Relaxed surfaces of Cd8TcSn15Mg8As32 (P-4)

Miller indices refer to the conventional cell with roughly a = 12.1 Å, c = 11.9 Å. A slab's termination, or an adsorbate's site, needn't be the most stable one. Unless it was free, the lattice is the bulk crystal's, which may come from another functional.

A (101) slab (64 As, 16 Cd, 16 Mg, 30 Sn and 2 Tc atoms), relaxed in r2SCAN+rVV10 with the first 63 atoms held:
128
Lattice="12.1522 0 0 0 17.0006 0 0 0 29.4173" pbc="T T F"
Cd 3.002 1.985 11.547
Cd 9.107 2.006 11.507
Sn 3.014 6.218 11.531
Sn 9.138 6.23 11.519
As 1.519 8.359 11.501
As 7.608 8.356 11.521
Sn 3.027 10.484 11.542
Sn 9.119 10.477 11.543
Mg 3.04 14.725 11.528
Mg 9.113 14.727 11.526
As 1.509 16.824 11.531
As 7.589 16.836 11.525
As 7.573 4.139 11.552
As 1.527 12.612 11.557
As 7.611 12.605 11.56
Mg 0.008 4.047 13.582
As 4.563 14.678 13.637
As 10.643 14.684 13.624
As 10.652 1.932 13.66
As 4.566 1.953 13.685
Mg 6.075 4.073 13.673
As 4.544 6.173 13.656
As 10.633 6.153 13.659
Cd 0 8.314 13.662
Cd 6.076 8.333 13.681
As 4.507 10.468 13.699
As 10.609 10.458 13.681
Sn 0.009 12.559 13.69
Sn 6.082 12.554 13.674
Sn 0 16.803 13.65
Sn 6.076 16.815 13.662
As 1.513 4.021 15.718
Sn 3.022 1.888 15.789
Sn 9.13 1.896 15.782
As 7.615 4.02 15.766
Sn 3.033 6.149 15.777
Sn 9.125 6.148 15.785
As 1.543 8.287 15.806
As 7.645 8.304 15.815
Mg 2.994 10.447 15.83
Mg 9.158 10.435 15.841
As 7.591 12.508 15.804
Cd 3.045 14.612 15.806
Cd 9.15 14.653 15.787
As 1.5 16.767 15.779
As 7.586 16.791 15.801
As 1.366 12.516 15.959
As 4.537 1.825 17.913
As 10.639 1.778 17.913
Cd 0 3.953 17.892
Cd 6.076 3.971 17.911
As 4.541 6.119 17.906
As 10.625 6.116 17.913
Sn 6.071 8.233 17.901
Sn 12.144 8.25 17.906
As 4.561 10.364 17.902
As 10.786 10.519 17.913
Tc 0 12.471 17.911
Sn 6.076 12.483 17.922
As 10.755 14.401 17.931
As 4.579 14.611 17.94
Mg 12.144 16.642 17.892
Mg 6.077 16.732 17.92
As 7.418 8.51 6.937
As 1.263 8.551 6.928
As 7.297 4.185 7.021
As 1.446 12.705 6.982
As 7.536 12.686 6.985
As 1.245 16.879 7.168
As 7.437 16.901 7.157
As 1.088 4.227 7.3
Mg 8.725 2.162 7.716
Cd 8.646 6.304 7.741
Sn 2.586 10.5 7.76
Sn 8.69 10.484 7.754
Sn 2.64 14.837 7.813
Sn 8.744 14.793 7.824
Mg 2.456 2.087 7.923
Cd 2.504 6.431 7.87
Sn 6.159 4.174 9.312
Mg 0.057 8.315 9.294
Mg 6.186 8.376 9.286
Cd 0.06 12.596 9.328
Cd 6.128 12.622 9.329
Sn 12.057 0.027 9.447
As 4.564 2.085 9.408
As 10.734 2.322 9.353
Tc 0.042 4.227 9.363
As 10.729 6.129 9.41
As 4.604 6.298 9.441
As 4.574 10.481 9.417
As 10.662 10.454 9.423
As 4.603 14.786 9.449
Sn 6.058 16.978 9.391
As 10.689 14.756 9.458
As 1.421 4.109 11.341
As 1.406 12.464 19.838
As 7.735 3.945 19.99
As 1.648 3.954 19.982
As 1.544 8.194 20.02
As 7.626 8.212 20.008
As 1.519 16.626 19.997
As 7.602 16.617 20.019
Sn 3.029 1.72 20.058
Sn 9.117 1.71 20.059
Mg 3.096 6.114 20.114
Mg 9.168 6.115 20.112
Cd 9.228 10.379 20.13
As 7.572 12.446 20.085
Sn 3.086 14.509 20.131
Sn 9.202 14.516 20.127
Cd 3.106 10.374 20.152
Sn 5.738 3.917 21.565
Sn 11.802 3.917 21.559
Sn 11.731 8.246 21.685
Sn 5.645 8.281 21.674
Mg 11.677 12.371 21.695
Mg 5.592 12.412 21.806
Cd 5.622 16.516 21.752
Cd 11.727 16.527 21.755
As 4.393 1.848 22.303
As 10.475 1.84 22.307
As 4.532 6.036 22.377
As 10.587 6.021 22.387
As 10.328 14.45 22.432
As 4.338 10.225 22.542
As 10.45 10.205 22.531
As 4.181 14.474 22.455

A (101) slab (64 As, 16 Cd, 16 Mg, 30 Sn and 2 Tc atoms), relaxed in r2SCAN+rVV10 with the first 63 atoms held:
128
Lattice="12.1522 0 0 0 17.0006 0 0 0 29.415" pbc="T T F"
As 4.561 2.05 11.54
Tc 0 4.157 11.549
Mg 12.144 8.328 11.53
Cd 0 12.639 11.53
Cd 6.076 12.657 11.549
As 4.541 14.806 11.544
Sn 6.071 16.92 11.539
Sn 12.144 16.936 11.545
As 10.786 2.204 11.551
Sn 6.076 4.168 11.561
As 10.755 6.087 11.569
As 4.579 6.297 11.578
Mg 6.077 8.418 11.558
As 4.537 10.512 11.552
As 10.639 10.464 11.551
As 10.625 14.802 11.551
As 1.397 4.135 13.479
Cd 9.107 2.006 13.643
As 1.519 8.359 13.637
Cd 3.002 1.985 13.684
As 7.573 4.139 13.689
Sn 3.014 6.218 13.668
Sn 9.138 6.23 13.655
As 7.608 8.356 13.657
Sn 3.027 10.484 13.679
Sn 9.119 10.477 13.679
As 1.527 12.612 13.693
As 7.611 12.605 13.697
Mg 3.04 14.725 13.664
Mg 9.113 14.727 13.663
As 1.509 16.824 13.667
As 7.589 16.836 13.661
Mg 0.008 4.047 15.718
As 10.652 1.932 15.797
As 4.566 1.953 15.821
Mg 6.075 4.073 15.809
As 4.544 6.173 15.793
As 10.633 6.153 15.796
Cd 0 8.314 15.798
Cd 6.076 8.333 15.817
As 4.507 10.468 15.835
As 10.609 10.458 15.817
Sn 0.009 12.559 15.827
Sn 6.082 12.554 15.81
As 4.563 14.678 15.773
As 10.643 14.684 15.761
Sn 0 16.803 15.787
Sn 6.076 16.815 15.798
Sn 3.022 1.888 17.926
Sn 9.13 1.896 17.918
As 1.513 4.021 17.855
As 7.615 4.02 17.902
Sn 3.033 6.149 17.914
Sn 9.125 6.148 17.921
As 1.543 8.287 17.942
As 7.591 12.508 17.941
Cd 3.045 14.612 17.943
Cd 9.15 14.653 17.923
As 1.5 16.767 17.916
As 7.586 16.791 17.937
As 7.645 8.304 17.952
Mg 2.994 10.447 17.966
Mg 9.158 10.435 17.978
As 4.337 2.186 6.986
As 10.429 2.21 6.982
As 4.497 6.342 7.025
As 10.62 6.317 7.001
As 10.301 14.849 7.008
As 4.262 14.851 7.017
As 10.44 10.54 7.145
As 4.398 10.532 7.17
Mg 5.673 12.808 7.683
Mg 11.724 12.811 7.658
Cd 5.605 16.975 7.739
Cd 11.647 16.971 7.719
Sn 5.644 4.139 7.805
Sn 11.796 4.124 7.834
Sn 11.785 8.452 7.809
Sn 5.73 8.445 7.858
Mg 3.113 2.049 9.334
Mg 9.254 2.063 9.335
Cd 9.232 6.285 9.322
Sn 3.114 14.845 9.307
Sn 9.195 14.848 9.319
Cd 3.111 6.263 9.366
Sn 3.024 10.632 9.408
Sn 9.12 10.643 9.411
As 1.521 12.741 9.372
As 7.609 12.743 9.402
As 1.54 16.96 9.417
As 7.648 16.988 9.442
As 7.639 4.166 9.451
As 1.578 8.428 9.459
As 7.688 8.431 9.503
As 1.48 4.154 9.687
As 1.396 12.505 18.058
As 10.664 1.844 20.033
As 4.555 1.893 20.043
As 4.618 10.34 19.994
As 10.811 10.5 20.043
Tc 12.144 12.464 20.003
As 10.828 14.452 20.016
As 4.644 14.661 20.033
Cd 0.132 4.009 20.144
As 4.549 6.128 20.079
As 10.632 6.097 20.067
Sn 0.044 8.209 20.138
Sn 6.087 12.479 20.095
Mg 0.022 16.711 20.101
Mg 6.107 16.804 20.131
Cd 6.203 4.04 20.176
Sn 6.173 8.209 20.151
Sn 8.825 14.653 21.618
Sn 2.564 1.9 21.695
Sn 8.691 1.952 21.705
Cd 2.686 9.935 21.673
Cd 8.721 10.302 21.701
Sn 2.653 14.532 21.665
Mg 2.555 6.043 21.79
Mg 8.681 6.082 21.81
As 1.245 12.309 21.949
As 7.469 12.567 22.32
As 7.358 8.21 22.426
As 1.403 16.692 22.376
As 7.533 16.742 22.395
As 1.119 8.086 22.482
As 1.306 3.875 22.559
As 7.423 3.914 22.576

A (001) slab (64 As, 16 Cd, 16 Mg, 30 Sn and 2 Tc atoms, net moment 4 μB), relaxed in r2SCAN+rVV10 with the first 48 atoms held:
128
Lattice="12.1522 0 0 0 24.3043 0 0 0 26.3289" pbc="T T F"
Mg 12.144 2.994 11.603
Mg 0.008 9.158 11.603
Mg 12.144 15.146 11.603
Mg 0.008 21.31 11.603
Sn 9.138 0.009 11.655
Mg 6.077 3.04 11.686
Sn 3.022 6.071 11.671
Sn 9.13 6.082 11.671
Mg 6.075 9.113 11.686
Sn 3.014 12.144 11.655
Sn 9.138 12.161 11.655
Mg 6.077 15.192 11.686
Sn 3.022 18.223 11.671
Sn 9.13 18.234 11.671
Mg 6.075 21.265 11.686
Sn 3.014 24.296 11.655
As 1.519 1.543 13.131
As 7.608 1.527 13.143
As 4.537 4.541 13.146
As 10.639 4.507 13.112
As 1.513 7.645 13.112
As 7.615 7.611 13.146
As 4.544 10.625 13.143
As 10.633 10.609 13.131
As 1.519 13.695 13.131
As 7.608 13.679 13.143
As 4.537 16.693 13.146
As 10.639 16.659 13.112
As 1.513 19.797 13.112
As 7.615 19.764 13.146
As 4.544 22.778 13.143
As 10.633 22.761 13.131
Cd 0 0 14.645
Sn 3.027 3.033 14.647
Sn 9.119 3.027 14.642
Cd 0 6.076 14.618
Cd 6.076 6.076 14.645
Sn 3.033 9.125 14.642
Sn 9.125 9.119 14.647
Cd 0 12.152 14.645
Sn 3.027 15.185 14.647
Sn 9.119 15.18 14.642
Cd 0 18.228 14.618
Cd 6.076 18.228 14.645
Sn 3.033 21.277 14.642
Sn 9.125 21.271 14.647
Cd 6.076 0 14.671
Cd 6.076 12.152 14.671
As 8.17 0.826 7.018
As 3.982 23.479 7.018
As 11.067 10.765 7.248
As 1.085 13.539 7.248
As 2.019 0.625 7.375
As 10.133 23.679 7.375
Sn 6.076 0 8.518
Sn 0.43 6.52 8.527
Sn 6.076 12.152 8.487
Sn 11.722 17.784 8.527
Tc 0 0 8.627
Tc 0 12.152 8.651
Cd 8.673 2.515 8.937
Sn 5.338 5.162 8.884
Sn 6.814 19.142 8.884
Cd 3.479 21.79 8.937
Cd 2.684 2.62 8.966
Cd 9.468 21.684 8.966
Cd 9.626 9.613 9.105
Cd 2.526 14.692 9.105
Cd 2.474 8.51 9.23
Cd 9.678 15.794 9.23
As 10.777 1.398 10.129
As 1.441 4.621 10.122
As 7.583 4.6 10.084
As 4.694 7.436 10.137
As 1.418 10.755 10.069
As 10.734 13.549 10.069
As 7.458 16.869 10.137
As 4.569 19.705 10.084
As 10.711 19.683 10.122
As 1.375 22.906 10.129
As 4.7 1.502 10.241
As 10.725 7.495 10.154
As 7.512 10.71 10.174
As 4.64 13.594 10.174
As 1.428 16.81 10.154
As 7.452 22.803 10.241
As 1.695 4.66 16.147
As 10.554 7.571 16.087
As 1.598 16.734 16.087
As 10.457 19.644 16.147
As 4.471 1.562 16.186
As 7.628 4.471 16.169
As 4.493 7.611 16.154
As 1.46 10.523 16.232
As 10.692 13.781 16.232
As 7.66 16.694 16.154
As 4.524 19.833 16.169
As 7.681 22.742 16.186
As 10.669 1.593 16.286
As 7.564 10.501 16.264
As 4.589 13.803 16.264
As 1.484 22.712 16.286
Mg 9.772 11.533 17.146
Mg 2.38 12.772 17.146
Sn 11.771 3.766 17.326
Sn 0.382 20.538 17.326
Mg 8.635 0.437 17.507
Mg 3.517 23.867 17.507
Sn 6.086 2.951 17.718
Mg 9.169 6.022 17.654
Mg 2.698 6.482 17.743
Sn 11.727 9.276 17.697
Sn 0.425 15.028 17.697
Mg 9.454 17.823 17.743
Mg 2.983 18.282 17.654
Sn 6.066 21.353 17.718
Sn 5.687 9.294 17.889
Sn 6.465 15.01 17.889
As 6.757 6.812 18.521
As 5.396 17.492 18.521
As 5.049 5.311 18.673
As 7.103 18.994 18.673
As 11.241 5.423 19.247
As 0.645 7.272 19.203
As 11.507 17.033 19.203
As 0.911 18.881 19.247
As 6.867 0.943 19.334
As 5.285 23.361 19.334
